Relaxed structures: I4/mmm ZrH2(101) on Fm-3m LiF(100)

8 cells of ZrH2(101) on 10 of LiF(100), with [10-1] along [011]; the film is strained by −0.1% and −0.9% in the plane and +0.5% along its normal. The learned potential PET-MAD placed the film on the substrate, for up to three pairs of terminations. DFT then relaxed up to 6 Å on each side of the interface, with the rest of the substrate held and the rest of the film rigid, and the same atoms of each slab alone.

The interface (90 F, 64 H, 90 Li and 32 Zr atoms), relaxed in r2SCAN+rVV10:
276
Lattice="5.6093 0 0 0 14.0232 0 0 0 43.2" pbc="T T F"
F 1.407 1.402 7.602
F 4.212 1.402 7.602
F 1.407 4.207 7.602
F 4.212 4.207 7.602
F 1.407 7.011 7.602
F 4.212 7.011 7.602
F 1.407 9.816 7.602
F 4.212 9.816 7.602
F 1.407 12.62 7.602
F 4.212 12.62 7.602
Li 0.002 2.803 7.684
Li 2.806 2.803 7.684
Li 0.002 5.607 7.684
Li 2.806 5.607 7.684
Li 0.002 8.412 7.684
Li 2.806 8.412 7.684
Li 0.002 11.217 7.684
Li 2.806 11.217 7.684
Li 0.002 14.021 7.684
Li 2.806 14.021 7.684
F 0.003 -0.001 9.629
F 2.807 -0.001 9.629
Li 1.407 1.404 9.618
Li 4.211 1.404 9.618
F 0.003 2.804 9.629
F 2.807 2.804 9.629
Li 1.407 4.209 9.618
Li 4.211 4.209 9.618
F 0.003 5.609 9.629
F 2.807 5.609 9.629
Li 1.407 7.013 9.618
Li 4.211 7.013 9.618
F 0.003 8.413 9.629
F 2.807 8.413 9.629
Li 1.407 9.818 9.618
Li 4.211 9.818 9.618
F 0.003 11.218 9.629
F 2.807 11.218 9.629
Li 1.407 12.623 9.618
Li 4.211 12.623 9.618
Li 0 0 11.617
Li 2.805 0 11.617
F 1.402 1.402 11.617
F 4.207 1.402 11.617
Li 0 2.805 11.617
Li 2.805 2.805 11.617
F 1.402 4.207 11.617
F 4.207 4.207 11.617
Li 0 5.609 11.617
Li 2.805 5.609 11.617
F 1.402 7.012 11.617
F 4.207 7.012 11.617
Li 0 8.414 11.617
Li 2.805 8.414 11.617
F 1.402 9.816 11.617
F 4.207 9.816 11.617
Li 0 11.219 11.617
Li 2.805 11.219 11.617
F 1.402 12.621 11.617
F 4.207 12.621 11.617
F 0 0 13.601
F 2.805 0 13.601
Li 1.402 1.402 13.601
Li 4.207 1.402 13.601
F 0 2.805 13.601
F 2.805 2.805 13.601
Li 1.402 4.207 13.601
Li 4.207 4.207 13.601
F 0 5.609 13.601
F 2.805 5.609 13.601
Li 1.402 7.012 13.601
Li 4.207 7.012 13.601
F 0 8.414 13.601
F 2.805 8.414 13.601
Li 1.402 9.816 13.601
Li 4.207 9.816 13.601
F 0 11.219 13.601
F 2.805 11.219 13.601
Li 1.402 12.621 13.601
Li 4.207 12.621 13.601
Li 0 0 15.584
Li 2.805 0 15.584
F 1.402 1.402 15.584
F 4.207 1.402 15.584
Li 0 2.805 15.584
Li 2.805 2.805 15.584
F 1.402 4.207 15.584
F 4.207 4.207 15.584
Li 0 5.609 15.584
Li 2.805 5.609 15.584
F 1.402 7.012 15.584
F 4.207 7.012 15.584
Li 0 8.414 15.584
Li 2.805 8.414 15.584
F 1.402 9.816 15.584
F 4.207 9.816 15.584
Li 0 11.219 15.584
Li 2.805 11.219 15.584
F 1.402 12.621 15.584
F 4.207 12.621 15.584
F 0 0 17.567
F 2.805 0 17.567
Li 1.402 1.402 17.567
Li 4.207 1.402 17.567
F 0 2.805 17.567
F 2.805 2.805 17.567
Li 1.402 4.207 17.567
Li 4.207 4.207 17.567
F 0 5.609 17.567
F 2.805 5.609 17.567
Li 1.402 7.012 17.567
Li 4.207 7.012 17.567
F 0 8.414 17.567
F 2.805 8.414 17.567
Li 1.402 9.816 17.567
Li 4.207 9.816 17.567
F 0 11.219 17.567
F 2.805 11.219 17.567
Li 1.402 12.621 17.567
Li 4.207 12.621 17.567
F 1.405 4.206 19.547
F 4.21 12.622 19.546
Li 0.001 0.005 19.561
Li 2.809 0.006 19.56
F 1.405 1.396 19.559
F 4.21 1.409 19.559
Li 0.004 2.8 19.561
Li 2.807 2.801 19.561
F 4.209 4.212 19.563
Li 0.006 5.611 19.555
Li 2.804 5.61 19.557
F 1.405 7.016 19.553
F 4.21 7.005 19.562
Li 0.003 8.416 19.559
Li 2.808 8.415 19.559
F 1.405 9.823 19.561
F 4.21 9.812 19.556
Li 0 11.217 19.558
Li 2.811 11.217 19.556
F 1.405 12.62 19.564
F 0.026 2.81 21.545
F 2.789 2.814 21.547
Li 1.403 4.2 21.512
Li 4.216 4.215 21.549
F 0.046 5.608 21.549
Li 1.405 7.026 21.536
F 0.011 8.415 21.544
F 2.805 8.41 21.544
F 2.848 11.223 21.548
Li 1.411 12.619 21.55
Li 4.208 12.626 21.505
F 2.839 14.019 21.546
Li 1.409 1.384 21.566
Li 4.212 1.423 21.572
F 2.768 5.607 21.555
Li 4.215 7 21.551
Li 1.41 9.832 21.554
Li 4.211 9.8 21.552
F 5.576 11.225 21.553
F 5.586 14.017 21.55
F 4.222 4.232 23.435
F 1.418 12.611 23.433
Li 0.003 0.001 23.535
Li 2.808 0.009 23.542
F 1.417 1.339 23.507
Li 0.007 2.798 23.539
Li 2.808 2.811 23.532
Li 2.814 5.609 23.535
Li 5.606 5.612 23.547
F 4.222 6.964 23.452
Li 0.009 8.425 23.532
Li 2.813 8.405 23.531
F 1.417 9.874 23.467
Li 0.009 11.221 23.533
Li 2.804 11.215 23.546
F 4.218 1.475 23.55
F 4.212 9.745 23.626
F 1.405 7.079 23.68
F 1.4 4.166 23.755
F 4.204 12.643 23.774
H 3.199 0.444 25.66
H 0.412 2.23 25.663
H 3.273 3.953 25.713
H 0.369 5.716 25.659
H 3.257 7.493 25.694
H 0.439 9.206 25.682
H 3.181 10.987 25.661
H 0.475 12.737 25.725
Zr 1.342 3.979 26.397
Zr 1.342 7.449 26.428
Zr 4.148 12.726 26.393
Zr 1.337 0.484 26.519
Zr 4.143 2.186 26.487
Zr 4.147 9.252 26.453
Zr 1.337 10.967 26.55
Zr 4.139 5.725 26.555
H 4.979 0.435 27.131
H 2.178 2.243 27.129
H 4.994 3.95 27.127
H 2.167 5.71 27.128
H 4.991 7.496 27.128
H 2.184 9.197 27.129
H 4.975 10.995 27.131
H 2.192 12.739 27.132
H 1.09 0.457 28.518
H 3.898 2.216 28.499
H 1.098 3.963 28.462
H 3.889 5.716 28.539
H 1.096 7.473 28.473
H 3.9 9.22 28.483
H 1.085 10.979 28.536
H 3.902 12.731 28.462
Zr 4.727 0.452 29.238
Zr 1.929 2.221 29.24
Zr 1.913 5.715 29.232
Zr 4.742 7.478 29.248
Zr 1.933 9.213 29.245
Zr 4.719 10.981 29.235
Zr 4.748 3.959 29.251
Zr 1.945 12.731 29.256
H 2.768 0.469 29.929
H 5.574 2.2 29.927
H 2.771 3.971 29.924
H 5.568 5.72 29.932
H 2.769 7.459 29.925
H 5.573 9.234 29.926
H 2.764 10.969 29.932
H 5.575 12.726 29.925
H 4.389 0.456 31.295
H 1.585 2.209 31.295
H 4.389 3.962 31.295
H 1.585 5.715 31.295
H 4.389 7.468 31.295
H 1.585 9.22 31.295
H 4.389 10.973 31.295
H 1.585 12.726 31.295
Zr 2.443 0.455 31.985
Zr 5.248 2.208 31.985
Zr 2.443 3.961 31.985
Zr 5.248 5.714 31.985
Zr 2.443 7.467 31.985
Zr 5.248 9.22 31.985
Zr 2.443 10.973 31.985
Zr 5.248 12.726 31.985
H 0.489 0.456 32.753
H 3.294 2.209 32.753
H 0.489 3.962 32.753
H 3.294 5.715 32.753
H 0.489 7.468 32.753
H 3.294 9.22 32.753
H 0.489 10.973 32.753
H 3.294 12.726 32.753
H 2.203 0.453 34.119
H 5.008 2.206 34.119
H 2.203 3.959 34.119
H 5.008 5.712 34.119
H 2.203 7.465 34.119
H 5.008 9.217 34.119
H 2.203 10.97 34.119
H 5.008 12.723 34.119
Zr 0.245 0.451 34.789
Zr 3.05 2.204 34.789
Zr 0.245 3.956 34.789
Zr 3.05 5.709 34.789
Zr 0.245 7.462 34.789
Zr 3.05 9.215 34.789
Zr 0.245 10.968 34.789
Zr 3.05 12.721 34.789
H 3.95 0.456 35.663
H 1.145 2.209 35.663
H 3.95 3.962 35.663
H 1.145 5.714 35.663
H 3.95 7.467 35.663
H 1.145 9.22 35.663
H 3.95 10.973 35.663
H 1.145 12.726 35.663

The strained slab of I4/mmm ZrH2(101) alone (64 H and 32 Zr atoms), relaxed in r2SCAN+rVV10:
96
Lattice="5.6093 0 0 0 14.0232 0 0 0 24" pbc="T T F"
H 3.475 0.472 6.988
H 0.67 2.225 6.988
H 3.475 3.978 6.988
H 0.67 5.731 6.988
H 3.475 7.484 6.987
H 0.67 9.237 6.987
H 3.475 10.99 6.987
H 0.67 12.743 6.988
Zr 1.571 0.472 7.858
Zr 4.376 2.225 7.858
Zr 1.571 3.978 7.858
Zr 4.376 5.731 7.858
Zr 1.571 7.484 7.858
Zr 4.376 9.237 7.858
Zr 1.571 10.99 7.858
Zr 4.376 12.742 7.858
H 5.217 0.472 8.495
H 2.412 2.225 8.495
H 5.217 3.978 8.495
H 2.412 5.731 8.495
H 5.217 7.484 8.495
H 2.412 9.237 8.495
H 5.217 10.99 8.495
H 2.412 12.742 8.495
H 1.3 0.472 9.866
H 4.105 2.224 9.866
H 1.3 3.977 9.866
H 4.105 5.731 9.866
H 1.301 7.483 9.866
H 4.105 9.236 9.866
H 1.301 10.989 9.866
H 4.105 12.742 9.866
Zr 4.934 0.472 10.613
Zr 2.129 2.224 10.612
Zr 4.934 3.977 10.612
Zr 2.129 5.73 10.613
Zr 4.934 7.483 10.613
Zr 2.13 9.236 10.613
Zr 4.934 10.989 10.613
Zr 2.13 12.742 10.613
H 2.973 0.471 11.311
H 0.169 2.224 11.311
H 2.973 3.977 11.311
H 0.169 5.73 11.311
H 2.973 7.483 11.311
H 0.169 9.236 11.311
H 2.973 10.989 11.311
H 0.169 12.742 11.311
H 4.634 0.47 12.674
H 1.83 2.223 12.674
H 4.634 3.976 12.674
H 1.83 5.729 12.674
H 4.634 7.482 12.674
H 1.83 9.235 12.674
H 4.634 10.988 12.674
H 1.83 12.741 12.674
Zr 2.688 0.47 13.364
Zr 5.493 2.223 13.364
Zr 2.688 3.976 13.364
Zr 5.493 5.729 13.364
Zr 2.688 7.481 13.364
Zr 5.493 9.234 13.364
Zr 2.688 10.987 13.364
Zr 5.493 12.74 13.364
H 0.734 0.47 14.132
H 3.539 2.223 14.132
H 0.734 3.976 14.132
H 3.539 5.729 14.132
H 0.734 7.482 14.132
H 3.539 9.235 14.132
H 0.734 10.988 14.132
H 3.539 12.741 14.132
H 2.448 0.467 15.498
H 5.253 2.22 15.498
H 2.448 3.973 15.498
H 5.253 5.726 15.498
H 2.448 7.479 15.498
H 5.253 9.232 15.498
H 2.448 10.985 15.498
H 5.253 12.738 15.498
Zr 0.49 0.465 16.168
Zr 3.295 2.218 16.168
Zr 0.49 3.971 16.168
Zr 3.295 5.724 16.168
Zr 0.49 7.477 16.168
Zr 3.295 9.23 16.168
Zr 0.49 10.982 16.168
Zr 3.295 12.735 16.168
H 4.195 0.47 17.042
H 1.39 2.223 17.042
H 4.195 3.976 17.042
H 1.39 5.729 17.042
H 4.195 7.482 17.042
H 1.39 9.235 17.042
H 4.195 10.988 17.042
H 1.39 12.741 17.042
